Relaxed crystal structures

BaMg4Ge3 (P4/mmm), relaxed in r2SCAN+rVV10:
{"group": "P4/mmm", "cell": {"a": 4.618, "c": 8.703}, "sites": [["Ba", "1a", 0, 0, 0], ["Mg", "4i", 0, 0.5, 0.3191], ["Ge", "1b", 0, 0, 0.5], ["Ge", "2h", 0.5, 0.5, 0.148]]}

BaAg2Ge2 (I4/mmm), relaxed in LDA:
{"group": "I4/mmm", "cell": {"a": 4.515, "c": 10.484}, "sites": [["Ba", "2a", 0, 0, 0], ["Ag", "4d", 0, 0.5, 0.25], ["Ge", "4e", 0, 0, 0.3801]]}

Ba2Ni5Ge4 (C2/m), relaxed in r2SCAN+rVV10:
{"group": "C2/m", "cell": {"a": 12.401, "b": 3.998, "c": 9.534, "beta": 118.72}, "sites": [["Ba", "4i", 0.3243, 0, 0.3575], ["Ni", "2a", 0, 0, 0], ["Ni", "4i", 0.1634, 0, 0.9249], ["Ni", "4i", 0.4658, 0, 0.8075], ["Ge", "4i", 0.0328, 0, 0.3046], ["Ge", "4i", 0.3557, 0, 0.9473]]}

Ba3Rh4Ge16 (I4/mmm), relaxed in r2SCAN+rVV10:
{"group": "I4/mmm", "cell": {"a": 6.546, "c": 22.059}, "sites": [["Ba", "2a", 0, 0, 0], ["Ba", "4d", 0, 0.5, 0.25], ["Rh", "8g", 0, 0.5, 0.0887], ["Ge", "4e", 0, 0, 0.1972], ["Ge", "4e", 0, 0, 0.3107], ["Ge", "8j", 0.2282, 0.5, 0], ["Ge", "16m", 0.2427, 0.2427, 0.1299]]}

Ba7Al4Ge9 (Fmm2), relaxed in r2SCAN+rVV10:
{"group": "Fmm2", "cell": {"a": 10.338, "b": 25.653, "c": 8.653}, "sites": [["Ba", "4a", 0, 0, 0], ["Ba", "8b", 0.25, 0.25, 0.0801], ["Ba", "16e", 0.2235, 0.1025, 0.3345], ["Al", "8c", 0, 0.0606, 0.6265], ["Al", "8c", 0, 0.2002, 0.8362], ["Ge", "4a", 0, 0, 0.3883], ["Ge", "8c", 0, 0.1446, 0.0687], ["Ge", "8c", 0, 0.1558, 0.5854], ["Ge", "8c", 0, 0.2029, 0.3204], ["Ge", "8d", 0.191, 0, 0.6065]]}

BaGaGe (P63/mmc), relaxed in r2SCAN+rVV10:
{"group": "P6_3/mmc", "cell": {"a": 4.311, "c": 20.442}, "sites": [["Ba", "2a", 0, 0, 0], ["Ba", "2b", 0, 0, 0.25], ["Ga", "4f", "1/3", "2/3", 0.1349], ["Ge", "4f", "1/3", "2/3", 0.6167]]}
